Relaxed structures from a DFT study of an adlayer of NO on Mo(110)

They can include metastable forms and reference structures, such as a clean host or a free molecule. Learned potentials proposed many of the starting structures, and made any amorphous part.

A slab (Mo64N8O8), relaxed in rev-vdW-DF2 with the first 32 atoms held:
80
Lattice="10.9074 0 0 -3.6358 10.2836 0 0 0 25" pbc="T T F"
Mo 0 0 6
Mo 2.727 0 6
Mo 5.454 0 6
Mo 8.181 0 6
Mo -0.909 2.571 6
Mo 1.818 2.571 6
Mo 4.545 2.571 6
Mo 7.272 2.571 6
Mo -1.818 5.142 6
Mo 0.909 5.142 6
Mo 3.636 5.142 6
Mo 6.363 5.142 6
Mo -2.727 7.713 6
Mo 0 7.713 6
Mo 2.727 7.713 6
Mo 5.454 7.713 6
Mo 0.909 1.285 8.226
Mo 3.636 1.285 8.226
Mo 6.363 1.285 8.226
Mo 9.089 1.285 8.226
Mo 0 3.856 8.226
Mo 2.727 3.856 8.226
Mo 5.454 3.856 8.226
Mo 8.181 3.856 8.226
Mo -0.909 6.427 8.226
Mo 1.818 6.427 8.226
Mo 4.545 6.427 8.226
Mo 7.272 6.427 8.226
Mo -1.818 8.998 8.226
Mo 0.909 8.998 8.226
Mo 3.636 8.998 8.226
Mo 6.363 8.998 8.226
Mo 8.203 0.008 10.397
Mo -0.886 2.578 10.397
Mo 4.522 2.564 10.397
Mo 0.932 5.149 10.397
Mo 6.34 5.134 10.397
Mo 2.75 7.72 10.397
Mo 8.158 7.705 10.397
Mo -0.932 10.276 10.397
Mo 0 0 10.535
Mo 5.454 0 10.54
Mo 1.818 2.571 10.535
Mo 7.272 2.571 10.54
Mo -1.818 5.142 10.54
Mo 3.636 5.142 10.535
Mo 0 7.713 10.54
Mo 5.454 7.713 10.535
Mo 3.587 1.218 12.64
Mo 9.139 1.353 12.641
Mo 5.405 3.789 12.64
Mo 0.049 3.924 12.641
Mo 7.223 6.359 12.64
Mo 1.867 6.495 12.64
Mo -1.867 8.931 12.64
Mo 3.685 9.067 12.641
Mo 6.363 1.285 12.73
Mo 8.18 3.856 12.73
Mo -0.909 6.427 12.73
Mo 0.909 8.998 12.73
Mo 0.909 1.285 12.761
Mo 2.727 3.856 12.761
Mo 4.545 6.427 12.761
Mo 6.363 8.998 12.761
N 7.917 0.366 13.874
N 4.809 2.205 13.874
N 9.735 2.937 13.874
N 6.626 4.775 13.874
N 0.645 5.508 13.874
N -2.462 7.346 13.874
N 2.463 8.079 13.874
N -0.645 9.917 13.874
O 2.393 0.84 14.339
O -0.573 1.73 14.339
O 4.209 3.411 14.339
O 1.243 4.302 14.339
O 6.028 5.982 14.339
O 3.062 6.872 14.339
O 7.846 8.552 14.339
O 4.88 9.443 14.339

A slab (Mo64N8O8), relaxed in rev-vdW-DF2 with the first 32 atoms held:
80
Lattice="10.9074 0 0 -3.6358 10.2836 0 0 0 25" pbc="T T F"
Mo 0 0 6
Mo 2.727 0 6
Mo 5.454 0 6
Mo 8.181 0 6
Mo -0.909 2.571 6
Mo 1.818 2.571 6
Mo 4.545 2.571 6
Mo 7.272 2.571 6
Mo -1.818 5.142 6
Mo 0.909 5.142 6
Mo 3.636 5.142 6
Mo 6.363 5.142 6
Mo -2.727 7.713 6
Mo 0 7.713 6
Mo 2.727 7.713 6
Mo 5.454 7.713 6
Mo 0.909 1.285 8.226
Mo 3.636 1.285 8.226
Mo 6.363 1.285 8.226
Mo 9.089 1.285 8.226
Mo 0 3.856 8.226
Mo 2.727 3.856 8.226
Mo 5.454 3.856 8.226
Mo 8.181 3.856 8.226
Mo -0.909 6.427 8.226
Mo 1.818 6.427 8.226
Mo 4.545 6.427 8.226
Mo 7.272 6.427 8.226
Mo -1.818 8.998 8.226
Mo 0.909 8.998 8.226
Mo 3.636 8.998 8.226
Mo 6.363 8.998 8.226
Mo 5.48 0.008 10.4
Mo 10.9 0.01 10.389
Mo 4.529 2.536 10.441
Mo 1.841 2.607 10.403
Mo 7.308 2.568 10.43
Mo 3.617 5.15 10.433
Mo -0.042 7.694 10.421
Mo -2.723 7.765 10.443
Mo -0.901 2.58 10.485
Mo 0.905 5.143 10.47
Mo 9.066 5.123 10.461
Mo 6.324 5.152 10.46
Mo 5.46 7.693 10.453
Mo 4.562 10.251 10.47
Mo 2.748 7.713 10.56
Mo -0.896 10.281 10.562
Mo 0.896 1.276 12.533
Mo 6.416 1.264 12.567
Mo 2.645 3.747 12.645
Mo 5.446 3.78 12.566
Mo -1.016 6.403 12.613
Mo 8.081 3.897 12.683
Mo 1.706 6.367 12.721
Mo 7.329 6.583 12.734
Mo 0.955 8.994 12.655
Mo 6.391 9.123 12.652
Mo 3.738 1.309 12.773
Mo 9.047 1.356 12.753
Mo -0.029 3.791 12.812
Mo 4.354 6.176 12.814
Mo 3.736 9.013 12.829
Mo -1.723 8.911 13.025
N 6.773 5.013 13.815
N 5.005 7.817 13.816
N 2.154 2.107 13.878
N -0.167 7.925 13.882
N 2.218 9.919 13.872
N -3.226 10.137 13.87
N 9.401 3.062 13.973
N 2.914 5.754 14.202
O 5.372 0.925 14.314
O 5.456 4.908 14.314
O 0.156 6.625 14.336
O 6.33 7.816 14.264
O 1.558 3.305 14.36
O 9.161 1.921 14.691
O -2.42 9.517 14.781
O 2.916 5.552 15.398

A slab (Mo64N8O8), relaxed in rev-vdW-DF2 with the first 32 atoms held:
80
Lattice="10.9074 0 0 -3.6358 10.2836 0 0 0 25" pbc="T T F"
Mo 0 0 6
Mo 2.727 0 6
Mo 5.454 0 6
Mo 8.181 0 6
Mo -0.909 2.571 6
Mo 1.818 2.571 6
Mo 4.545 2.571 6
Mo 7.272 2.571 6
Mo -1.818 5.142 6
Mo 0.909 5.142 6
Mo 3.636 5.142 6
Mo 6.363 5.142 6
Mo -2.727 7.713 6
Mo 0 7.713 6
Mo 2.727 7.713 6
Mo 5.454 7.713 6
Mo 0.909 1.285 8.226
Mo 3.636 1.285 8.226
Mo 6.363 1.285 8.226
Mo 9.089 1.285 8.226
Mo 0 3.856 8.226
Mo 2.727 3.856 8.226
Mo 5.454 3.856 8.226
Mo 8.181 3.856 8.226
Mo -0.909 6.427 8.226
Mo 1.818 6.427 8.226
Mo 4.545 6.427 8.226
Mo 7.272 6.427 8.226
Mo -1.818 8.998 8.226
Mo 0.909 8.998 8.226
Mo 3.636 8.998 8.226
Mo 6.363 8.998 8.226
Mo -0.897 2.56 10.361
Mo 4.519 2.559 10.404
Mo 0.918 5.139 10.364
Mo 6.346 5.133 10.397
Mo 2.731 7.706 10.418
Mo 8.155 7.705 10.402
Mo -0.932 10.273 10.402
Mo 4.546 10.275 10.416
Mo 10.898 0.001 10.524
Mo 1.831 2.563 10.517
Mo 7.266 2.581 10.539
Mo 3.627 5.14 10.535
Mo 9.085 5.144 10.529
Mo -0.005 7.707 10.542
Mo 5.443 7.711 10.542
Mo 1.83 10.271 10.556
Mo 3.588 1.211 12.643
Mo 9.156 1.38 12.597
Mo 5.415 3.833 12.628
Mo 0.021 3.852 12.551
Mo 7.251 6.371 12.648
Mo 8.183 3.895 12.737
Mo 1.799 6.371 12.671
Mo -0.886 6.495 12.733
Mo 4.609 6.461 12.741
Mo -1.898 8.946 12.652
Mo 3.584 8.949 12.71
Mo 6.321 9.021 12.739
Mo 0.929 1.331 12.774
Mo 6.381 1.337 12.762
Mo 2.769 3.888 12.781
Mo 0.925 9.03 12.762
N 7.888 0.405 13.801
N 4.819 2.204 13.87
N 9.735 2.926 13.863
N 6.639 4.79 13.896
N 0.49 5.287 13.857
N -2.473 7.39 13.897
N 3 7.394 13.891
N -0.667 9.933 13.881
O -0.597 1.717 14.337
O 4.242 3.406 14.341
O 6.049 6 14.348
O 7.788 8.582 14.34
O 4.85 9.52 14.302
O 2.395 0.864 14.354
O 1.79 5.075 14.361
O 2.34 8.576 14.357

A slab (Mo64N8O8), relaxed in rev-vdW-DF2 with the first 32 atoms held:
80
Lattice="10.9074 0 0 -3.6358 10.2836 0 0 0 25" pbc="T T F"
Mo 0 0 6
Mo 2.727 0 6
Mo 5.454 0 6
Mo 8.181 0 6
Mo -0.909 2.571 6
Mo 1.818 2.571 6
Mo 4.545 2.571 6
Mo 7.272 2.571 6
Mo -1.818 5.142 6
Mo 0.909 5.142 6
Mo 3.636 5.142 6
Mo 6.363 5.142 6
Mo -2.727 7.713 6
Mo 0 7.713 6
Mo 2.727 7.713 6
Mo 5.454 7.713 6
Mo 0.909 1.285 8.226
Mo 3.636 1.285 8.226
Mo 6.363 1.285 8.226
Mo 9.089 1.285 8.226
Mo 0 3.856 8.226
Mo 2.727 3.856 8.226
Mo 5.454 3.856 8.226
Mo 8.181 3.856 8.226
Mo -0.909 6.427 8.226
Mo 1.818 6.427 8.226
Mo 4.545 6.427 8.226
Mo 7.272 6.427 8.226
Mo -1.818 8.998 8.226
Mo 0.909 8.998 8.226
Mo 3.636 8.998 8.226
Mo 6.363 8.998 8.226
Mo 0.008 0.015 10.427
Mo 5.492 -0.001 10.43
Mo 9.983 2.538 10.397
Mo 7.275 2.578 10.394
Mo 0.897 5.145 10.447
Mo 3.615 5.115 10.413
Mo -0.011 7.691 10.423
Mo 5.441 7.716 10.432
Mo 2.731 0.03 10.499
Mo 1.813 2.562 10.472
Mo 4.533 2.568 10.475
Mo 9.076 5.141 10.479
Mo 6.367 5.153 10.498
Mo 2.733 7.72 10.45
Mo 8.178 7.701 10.518
Mo 4.553 10.249 10.501
Mo -0.039 3.804 12.529
Mo 6.386 1.255 12.631
Mo 9.054 1.394 12.597
Mo 5.584 3.769 12.637
Mo 4.395 6.335 12.597
Mo 1.784 6.367 12.636
Mo 0.94 8.924 12.633
Mo -1.828 9.066 12.61
Mo 3.766 1.267 12.694
Mo 8.211 3.866 12.755
Mo 7.243 6.479 12.757
Mo 3.655 8.964 12.766
Mo 6.364 9.059 12.752
Mo 2.76 3.845 12.855
Mo 0.971 1.356 13.002
Mo -0.928 6.439 12.955
N 5.723 7.297 13.833
N 5.091 0.118 13.893
N 10.315 0.431 13.916
N 1.136 4.702 13.859
N 4.274 4.756 13.932
N -0.5 8.202 13.94
N 2.563 2.21 14.017
N 8.57 5.553 14.014
O 6.448 0.083 14.341
O 5.163 8.485 14.341
O 0.75 5.96 14.386
O 9.324 0.998 14.62
O 5.259 4.154 14.632
O -1.409 8.914 14.636
O 8.352 4.396 14.701
O 1.61 1.721 14.854

A slab (Mo64N10O10), relaxed in rev-vdW-DF2 with the first 32 atoms held:
84
Lattice="10.9074 0 0 -3.6358 10.2836 0 0 0 25" pbc="T T F"
Mo 0 0 6
Mo 2.727 0 6
Mo 5.454 0 6
Mo 8.181 0 6
Mo -0.909 2.571 6
Mo 1.818 2.571 6
Mo 4.545 2.571 6
Mo 7.272 2.571 6
Mo -1.818 5.142 6
Mo 0.909 5.142 6
Mo 3.636 5.142 6
Mo 6.363 5.142 6
Mo -2.727 7.713 6
Mo 0 7.713 6
Mo 2.727 7.713 6
Mo 5.454 7.713 6
Mo 0.909 1.285 8.226
Mo 3.636 1.285 8.226
Mo 6.363 1.285 8.226
Mo 9.089 1.285 8.226
Mo 0 3.856 8.226
Mo 2.727 3.856 8.226
Mo 5.454 3.856 8.226
Mo 8.181 3.856 8.226
Mo -0.909 6.427 8.226
Mo 1.818 6.427 8.226
Mo 4.545 6.427 8.226
Mo 7.272 6.427 8.226
Mo -1.818 8.998 8.226
Mo 0.909 8.998 8.226
Mo 3.636 8.998 8.226
Mo 6.363 8.998 8.226
Mo 10.863 0.025 10.443
Mo 1.85 2.588 10.432
Mo 7.301 2.56 10.436
Mo 9.966 2.551 10.444
Mo -1.803 5.161 10.44
Mo 0.911 5.157 10.417
Mo -0.029 7.716 10.412
Mo 2.723 7.696 10.416
Mo 5.439 7.696 10.441
Mo 1.805 10.277 10.395
Mo 2.691 0.011 10.463
Mo 4.581 2.558 10.494
Mo 3.643 5.109 10.452
Mo 6.389 5.115 10.512
Mo 8.155 7.746 10.508
Mo 4.544 10.271 10.514
Mo 0.055 3.923 12.516
Mo 3.657 1.274 12.61
Mo 1.795 6.44 12.627
Mo 7.299 6.451 12.606
Mo 3.495 8.836 12.585
Mo 6.301 0.975 12.744
Mo 1.046 1.546 12.729
Mo 5.7 3.66 12.747
Mo 0.802 9.008 12.656
Mo 9.095 1.322 12.771
Mo 2.801 3.917 12.849
Mo 4.529 6.278 12.808
Mo -0.837 6.554 12.835
Mo -2.088 9.196 12.771
Mo 8.485 4.143 12.882
Mo 6.065 8.746 12.874
N 10.736 0.105 13.431
N 7.431 2.511 13.396
N 1.174 4.837 13.885
N -0.655 8.311 13.918
N 2.538 2.235 14.025
N 4.37 4.583 13.989
N 8.629 5.825 14.044
N 5.966 7.063 14.023
N 3.25 7.209 14.059
N 1.91 9.795 14.131
O -0.348 1.097 14.4
O 7.604 1.536 14.391
O 0.699 6.067 14.369
O 3.47 1.498 14.655
O 5.269 3.969 14.75
O -1.552 8.88 14.731
O 8.553 4.722 14.827
O 5.986 8.162 14.814
O 3.086 7.333 15.262
O 2.081 9.855 15.329

A slab (Mo64N10O10), relaxed in rev-vdW-DF2 with the first 32 atoms held:
84
Lattice="10.9074 0 0 -3.6358 10.2836 0 0 0 25" pbc="T T F"
Mo 0 0 6
Mo 2.727 0 6
Mo 5.454 0 6
Mo 8.181 0 6
Mo -0.909 2.571 6
Mo 1.818 2.571 6
Mo 4.545 2.571 6
Mo 7.272 2.571 6
Mo -1.818 5.142 6
Mo 0.909 5.142 6
Mo 3.636 5.142 6
Mo 6.363 5.142 6
Mo -2.727 7.713 6
Mo 0 7.713 6
Mo 2.727 7.713 6
Mo 5.454 7.713 6
Mo 0.909 1.285 8.226
Mo 3.636 1.285 8.226
Mo 6.363 1.285 8.226
Mo 9.089 1.285 8.226
Mo 0 3.856 8.226
Mo 2.727 3.856 8.226
Mo 5.454 3.856 8.226
Mo 8.181 3.856 8.226
Mo -0.909 6.427 8.226
Mo 1.818 6.427 8.226
Mo 4.545 6.427 8.226
Mo 7.272 6.427 8.226
Mo -1.818 8.998 8.226
Mo 0.909 8.998 8.226
Mo 3.636 8.998 8.226
Mo 6.363 8.998 8.226
Mo 10.863 0.023 10.432
Mo 9.962 2.548 10.439
Mo 1.855 2.588 10.435
Mo 7.309 2.562 10.431
Mo 3.642 5.119 10.445
Mo -1.806 5.159 10.438
Mo 0.902 5.158 10.414
Mo -0.027 7.71 10.403
Mo 2.729 7.694 10.43
Mo 5.427 7.701 10.443
Mo 1.819 10.274 10.401
Mo 2.693 0.018 10.483
Mo 4.575 2.567 10.507
Mo 6.395 5.104 10.496
Mo 8.151 7.747 10.495
Mo 4.542 10.262 10.506
Mo 0.036 3.935 12.513
Mo 7.299 6.439 12.587
Mo 0.792 9.013 12.623
Mo 6.297 1.034 12.701
Mo 3.662 1.292 12.695
Mo 1.02 1.57 12.718
Mo 1.83 6.497 12.707
Mo 3.509 8.865 12.701
Mo 9.089 1.318 12.764
Mo 5.723 3.645 12.779
Mo 2.768 3.975 12.812
Mo 4.581 6.258 12.774
Mo -0.836 6.564 12.812
Mo -2.09 9.22 12.759
Mo 8.476 4.147 12.915
Mo 6.096 8.764 12.858
N 10.735 0.127 13.432
N 7.452 2.508 13.464
N 1.124 4.857 13.886
N 3.243 7.221 13.943
N -0.659 8.308 13.887
N 2.447 2.338 13.998
N 4.353 4.588 13.96
N 8.625 5.852 14.037
N 5.988 7.088 14.002
N 1.506 10.195 14.109
O -0.348 1.108 14.412
O 7.614 1.481 14.396
O 0.642 6.09 14.374
O 3.315 1.614 14.698
O 3.378 8.318 14.689
O -1.523 8.914 14.709
O 5.218 3.959 14.755
O 8.551 4.761 14.841
O 6.089 8.171 14.799
O 1.562 10.254 15.31

A slab (Mo64N10O10), relaxed in rev-vdW-DF2 with the first 32 atoms held:
84
Lattice="10.9074 0 0 -3.6358 10.2836 0 0 0 25" pbc="T T F"
Mo 0 0 6
Mo 2.727 0 6
Mo 5.454 0 6
Mo 8.181 0 6
Mo -0.909 2.571 6
Mo 1.818 2.571 6
Mo 4.545 2.571 6
Mo 7.272 2.571 6
Mo -1.818 5.142 6
Mo 0.909 5.142 6
Mo 3.636 5.142 6
Mo 6.363 5.142 6
Mo -2.727 7.713 6
Mo 0 7.713 6
Mo 2.727 7.713 6
Mo 5.454 7.713 6
Mo 0.909 1.285 8.226
Mo 3.636 1.285 8.226
Mo 6.363 1.285 8.226
Mo 9.089 1.285 8.226
Mo 0 3.856 8.226
Mo 2.727 3.856 8.226
Mo 5.454 3.856 8.226
Mo 8.181 3.856 8.226
Mo -0.909 6.427 8.226
Mo 1.818 6.427 8.226
Mo 4.545 6.427 8.226
Mo 7.272 6.427 8.226
Mo -1.818 8.998 8.226
Mo 0.909 8.998 8.226
Mo 3.636 8.998 8.226
Mo 6.363 8.998 8.226
Mo 10.889 0.034 10.423
Mo 7.291 2.549 10.448
Mo 1.827 2.59 10.426
Mo 3.633 5.111 10.379
Mo 0.909 5.164 10.436
Mo 2.711 7.717 10.441
Mo 5.433 7.715 10.369
Mo 1.825 10.248 10.415
Mo 2.7 0.01 10.504
Mo 8.204 0.003 10.514
Mo 9.955 2.535 10.461
Mo 4.568 2.573 10.455
Mo 6.394 5.119 10.518
Mo -1.819 5.167 10.455
Mo -2.729 7.722 10.523
Mo -0.014 7.728 10.462
Mo -0.012 3.861 12.541
Mo 4.474 6.299 12.547
Mo 6.322 1.026 12.638
Mo 3.701 1.327 12.625
Mo 6.141 8.864 12.616
Mo 1.773 6.399 12.657
Mo 7.231 6.498 12.695
Mo 1.057 1.556 12.807
Mo 5.654 3.696 12.757
Mo 2.761 3.922 12.768
Mo -0.848 6.536 12.85
Mo 3.553 8.79 12.772
Mo 0.836 9.031 12.787
Mo -2.088 9.202 12.796
Mo 8.43 4.137 12.863
Mo 9.008 1.302 13.05
N 10.698 0.135 13.534
N 7.296 2.562 13.473
N 4.289 4.724 13.867
N 1.145 4.765 13.871
N 5.676 7.229 13.875
N 2.56 2.322 13.989
N 8.582 5.825 14.048
N -0.695 8.245 13.951
N 4.528 0.339 14.174
N 2.21 8.322 14.2
O 0.702 5.994 14.385
O 5.09 8.422 14.354
O 7.512 1.645 14.505
O 9.97 0.577 14.646
O 5.17 4.144 14.694
O -1.564 8.872 14.749
O 1.573 1.879 14.776
O 8.528 4.726 14.827
O 4.673 0.417 15.372
O 2.2 8.086 15.387

A slab (Mo64N10O10), relaxed in rev-vdW-DF2 with the first 32 atoms held:
84
Lattice="10.9074 0 0 -3.6358 10.2836 0 0 0 25" pbc="T T F"
Mo 0 0 6
Mo 2.727 0 6
Mo 5.454 0 6
Mo 8.181 0 6
Mo -0.909 2.571 6
Mo 1.818 2.571 6
Mo 4.545 2.571 6
Mo 7.272 2.571 6
Mo -1.818 5.142 6
Mo 0.909 5.142 6
Mo 3.636 5.142 6
Mo 6.363 5.142 6
Mo -2.727 7.713 6
Mo 0 7.713 6
Mo 2.727 7.713 6
Mo 5.454 7.713 6
Mo 0.909 1.285 8.226
Mo 3.636 1.285 8.226
Mo 6.363 1.285 8.226
Mo 9.089 1.285 8.226
Mo 0 3.856 8.226
Mo 2.727 3.856 8.226
Mo 5.454 3.856 8.226
Mo 8.181 3.856 8.226
Mo -0.909 6.427 8.226
Mo 1.818 6.427 8.226
Mo 4.545 6.427 8.226
Mo 7.272 6.427 8.226
Mo -1.818 8.998 8.226
Mo 0.909 8.998 8.226
Mo 3.636 8.998 8.226
Mo 6.363 8.998 8.226
Mo 10.873 0.018 10.41
Mo 1.811 2.592 10.399
Mo 7.289 2.562 10.411
Mo -1.793 5.129 10.434
Mo 3.64 5.143 10.365
Mo -0.003 7.721 10.358
Mo 2.749 7.741 10.446
Mo 5.435 7.71 10.404
Mo 1.813 10.257 10.407
Mo 2.697 0.011 10.528
Mo 4.546 2.547 10.502
Mo 0.891 5.13 10.458
Mo 6.397 5.13 10.53
Mo 8.156 7.733 10.51
Mo 8.17 0.015 10.557
Mo 9.99 2.569 10.56
Mo 6.233 0.998 12.637
Mo 0.984 1.557 12.625
Mo 2.822 3.936 12.626
Mo 4.521 6.375 12.599
Mo -0.954 6.633 12.593
Mo 6.144 8.826 12.637
Mo 0.835 8.94 12.626
Mo 5.636 3.709 12.738
Mo 1.83 6.46 12.655
Mo 3.608 1.302 12.758
Mo 8.398 4.066 12.767
Mo 7.292 6.444 12.773
Mo -2.126 9.214 12.845
Mo 0.132 4.019 12.928
Mo 9.08 1.341 12.965
Mo 3.576 8.958 12.999
N 7.272 2.533 13.379
N 10.716 0.137 13.52
N 4.293 4.735 13.847
N 2.361 2.473 13.933
N 5.739 7.238 13.948
N -0.655 8.196 13.857
N 4.846 0.128 13.952
N -1.331 5.241 13.982
N 1.493 5.132 14.121
N 2.407 7.622 14.184
O 1.043 2.519 14.436
O 8.17 2.512 14.448
O 8.227 5.347 14.42
O 6.159 0.103 14.488
O 5.207 8.433 14.465
O 10.019 0.629 14.615
O 5.184 4.158 14.675
O -1.474 8.835 14.722
O 1.522 5.053 15.336
O 2.401 7.705 15.392

A slab (Mo64N12O12), relaxed in rev-vdW-DF2 with the first 32 atoms held:
88
Lattice="10.9074 0 0 -3.6358 10.2836 0 0 0 25" pbc="T T F"
Mo 0 0 6
Mo 2.727 0 6
Mo 5.454 0 6
Mo 8.181 0 6
Mo -0.909 2.571 6
Mo 1.818 2.571 6
Mo 4.545 2.571 6
Mo 7.272 2.571 6
Mo -1.818 5.142 6
Mo 0.909 5.142 6
Mo 3.636 5.142 6
Mo 6.363 5.142 6
Mo -2.727 7.713 6
Mo 0 7.713 6
Mo 2.727 7.713 6
Mo 5.454 7.713 6
Mo 0.909 1.285 8.226
Mo 3.636 1.285 8.226
Mo 6.363 1.285 8.226
Mo 9.089 1.285 8.226
Mo 0 3.856 8.226
Mo 2.727 3.856 8.226
Mo 5.454 3.856 8.226
Mo 8.181 3.856 8.226
Mo -0.909 6.427 8.226
Mo 1.818 6.427 8.226
Mo 4.545 6.427 8.226
Mo 7.272 6.427 8.226
Mo -1.818 8.998 8.226
Mo 0.909 8.998 8.226
Mo 3.636 8.998 8.226
Mo 6.363 8.998 8.226
Mo 2.761 0.001 10.406
Mo 8.23 0.022 10.437
Mo -0.893 2.565 10.43
Mo 1.804 2.555 10.414
Mo 4.554 2.583 10.403
Mo 7.3 2.579 10.444
Mo 0.891 5.126 10.411
Mo 2.721 7.724 10.415
Mo 8.171 7.7 10.415
Mo 3.61 5.15 10.468
Mo 6.305 5.155 10.454
Mo 9.067 5.164 10.453
Mo -0.017 7.735 10.523
Mo -3.598 10.244 10.487
Mo 1.865 10.282 10.471
Mo 5.444 7.698 10.554
Mo 8.087 3.848 12.611
Mo 0.99 1.315 12.654
Mo 6.4 1.309 12.719
Mo 3.776 1.354 12.676
Mo 2.693 3.796 12.745
Mo 5.38 3.826 12.702
Mo -0.095 3.859 12.737
Mo 1.518 6.204 12.671
Mo -1.23 6.517 12.698
Mo 6.639 8.848 12.686
Mo 1.086 8.967 12.714
Mo 4.221 6.512 12.837
Mo -1.57 9.21 12.849
Mo 3.865 9.206 12.765
Mo 9.305 1.346 12.88
Mo 7.002 6.218 12.873
N 2.636 7.761 13.411
N -2.705 7.76 13.601
N 1.251 2.916 13.931
N 0.063 5.525 13.922
N 5.395 9.891 13.858
N 9.393 3.113 13.96
N 5.445 5.403 13.979
N -0.085 10.11 13.967
N 6.755 3.127 14.076
N 2.786 5.276 14.136
N 3.936 2.683 14.169
N 6.556 0.537 14.443
O 3.587 7.861 14.434
O 1.214 1.783 14.645
O -0.836 6.09 14.705
O -2.142 8.445 14.652
O 6.134 9.211 14.707
O 0.664 9.336 14.733
O 9.329 2.049 14.773
O 6.428 5.897 14.763
O 6.84 3.136 15.288
O 2.822 5.379 15.346
O 4.033 2.755 15.373
O 6.621 0.343 15.596

A slab (Mo64N12O12), relaxed in rev-vdW-DF2 with the first 32 atoms held:
88
Lattice="10.9074 0 0 -3.6358 10.2836 0 0 0 25" pbc="T T F"
Mo 0 0 6
Mo 2.727 0 6
Mo 5.454 0 6
Mo 8.181 0 6
Mo -0.909 2.571 6
Mo 1.818 2.571 6
Mo 4.545 2.571 6
Mo 7.272 2.571 6
Mo -1.818 5.142 6
Mo 0.909 5.142 6
Mo 3.636 5.142 6
Mo 6.363 5.142 6
Mo -2.727 7.713 6
Mo 0 7.713 6
Mo 2.727 7.713 6
Mo 5.454 7.713 6
Mo 0.909 1.285 8.226
Mo 3.636 1.285 8.226
Mo 6.363 1.285 8.226
Mo 9.089 1.285 8.226
Mo 0 3.856 8.226
Mo 2.727 3.856 8.226
Mo 5.454 3.856 8.226
Mo 8.181 3.856 8.226
Mo -0.909 6.427 8.226
Mo 1.818 6.427 8.226
Mo 4.545 6.427 8.226
Mo 7.272 6.427 8.226
Mo -1.818 8.998 8.226
Mo 0.909 8.998 8.226
Mo 3.636 8.998 8.226
Mo 6.363 8.998 8.226
Mo 2.786 0.011 10.434
Mo 8.242 0.009 10.442
Mo 1.819 2.549 10.426
Mo -0.904 2.569 10.427
Mo 4.539 2.572 10.446
Mo 0.882 5.125 10.413
Mo 6.323 5.158 10.425
Mo 2.723 7.709 10.405
Mo 8.171 7.707 10.422
Mo -3.597 10.253 10.438
Mo 7.293 2.597 10.46
Mo 3.615 5.13 10.47
Mo 9.057 5.161 10.469
Mo -0.019 7.734 10.53
Mo 5.428 7.685 10.504
Mo 1.87 10.265 10.492
Mo 1.017 1.268 12.609
Mo 8.093 3.853 12.636
Mo 6.543 8.912 12.601
Mo 6.486 1.359 12.653
Mo 2.642 3.768 12.734
Mo 1.505 6.2 12.696
Mo -1.239 6.525 12.722
Mo 1.172 8.899 12.719
Mo 9.335 1.326 12.754
Mo -0.095 3.828 12.757
Mo 5.407 3.835 12.757
Mo 7.02 6.261 12.835
Mo 4.265 6.496 12.785
Mo 3.898 9.231 12.809
Mo 3.905 1.308 12.911
Mo -1.564 9.188 12.874
N 2.703 7.703 13.419
N 8.123 7.833 13.595
N 1.252 2.841 13.924
N 0.039 5.5 13.938
N 4.044 3.025 14.004
N 9.395 3.037 13.956
N 5.511 5.445 13.964
N -0.062 9.88 13.954
N 6.762 2.918 14.067
N 2.731 5.28 14.101
N 7.043 0.232 14.284
N 5.974 9.55 14.329
O 3.647 7.759 14.438
O 1.208 1.715 14.636
O 9.337 1.918 14.687
O -0.87 6.09 14.707
O -2.256 8.477 14.685
O 0.788 9.242 14.745
O 4.052 1.986 14.829
O 6.466 5.976 14.754
O 6.869 2.958 15.281
O 2.831 5.323 15.312
O 7.022 0.265 15.477
O 5.865 9.679 15.489

A slab (Mo64N12O12), relaxed in rev-vdW-DF2 with the first 32 atoms held:
88
Lattice="10.9074 0 0 -3.6358 10.2836 0 0 0 25" pbc="T T F"
Mo 0 0 6
Mo 2.727 0 6
Mo 5.454 0 6
Mo 8.181 0 6
Mo -0.909 2.571 6
Mo 1.818 2.571 6
Mo 4.545 2.571 6
Mo 7.272 2.571 6
Mo -1.818 5.142 6
Mo 0.909 5.142 6
Mo 3.636 5.142 6
Mo 6.363 5.142 6
Mo -2.727 7.713 6
Mo 0 7.713 6
Mo 2.727 7.713 6
Mo 5.454 7.713 6
Mo 0.909 1.285 8.226
Mo 3.636 1.285 8.226
Mo 6.363 1.285 8.226
Mo 9.089 1.285 8.226
Mo 0 3.856 8.226
Mo 2.727 3.856 8.226
Mo 5.454 3.856 8.226
Mo 8.181 3.856 8.226
Mo -0.909 6.427 8.226
Mo 1.818 6.427 8.226
Mo 4.545 6.427 8.226
Mo 7.272 6.427 8.226
Mo -1.818 8.998 8.226
Mo 0.909 8.998 8.226
Mo 3.636 8.998 8.226
Mo 6.363 8.998 8.226
Mo 2.761 0.001 10.406
Mo 8.23 0.022 10.436
Mo -0.893 2.565 10.43
Mo 1.804 2.555 10.414
Mo 4.553 2.582 10.404
Mo 7.3 2.579 10.444
Mo 0.89 5.125 10.411
Mo 2.721 7.724 10.414
Mo 8.171 7.7 10.415
Mo 3.61 5.15 10.469
Mo 6.305 5.155 10.454
Mo 9.067 5.164 10.453
Mo -0.017 7.735 10.523
Mo -3.598 10.244 10.487
Mo 1.865 10.282 10.47
Mo 5.444 7.698 10.554
Mo 8.086 3.847 12.611
Mo 0.991 1.315 12.653
Mo 6.4 1.308 12.718
Mo 3.776 1.353 12.677
Mo 2.693 3.796 12.746
Mo 5.379 3.825 12.703
Mo -0.095 3.858 12.738
Mo 1.518 6.203 12.672
Mo -1.23 6.517 12.698
Mo 6.639 8.848 12.685
Mo 1.086 8.966 12.714
Mo 4.222 6.511 12.836
Mo -1.57 9.209 12.85
Mo 3.865 9.205 12.764
Mo 9.304 1.345 12.88
Mo 7.002 6.218 12.873
N 2.636 7.76 13.411
N -2.705 7.76 13.601
N 1.25 2.915 13.931
N 0.062 5.524 13.923
N 5.394 9.89 13.857
N 9.392 3.112 13.96
N 5.444 5.402 13.979
N -0.085 10.109 13.968
N 6.753 3.129 14.078
N 2.783 5.274 14.137
N 3.937 2.683 14.168
N 6.555 0.54 14.443
O 3.587 7.86 14.434
O 1.215 1.781 14.644
O -0.838 6.09 14.705
O -2.143 8.445 14.652
O 6.133 9.212 14.706
O 0.663 9.335 14.733
O 9.328 2.048 14.773
O 6.427 5.898 14.763
O 6.838 3.137 15.289
O 2.822 5.38 15.347
O 4.034 2.752 15.373
O 6.622 0.343 15.596
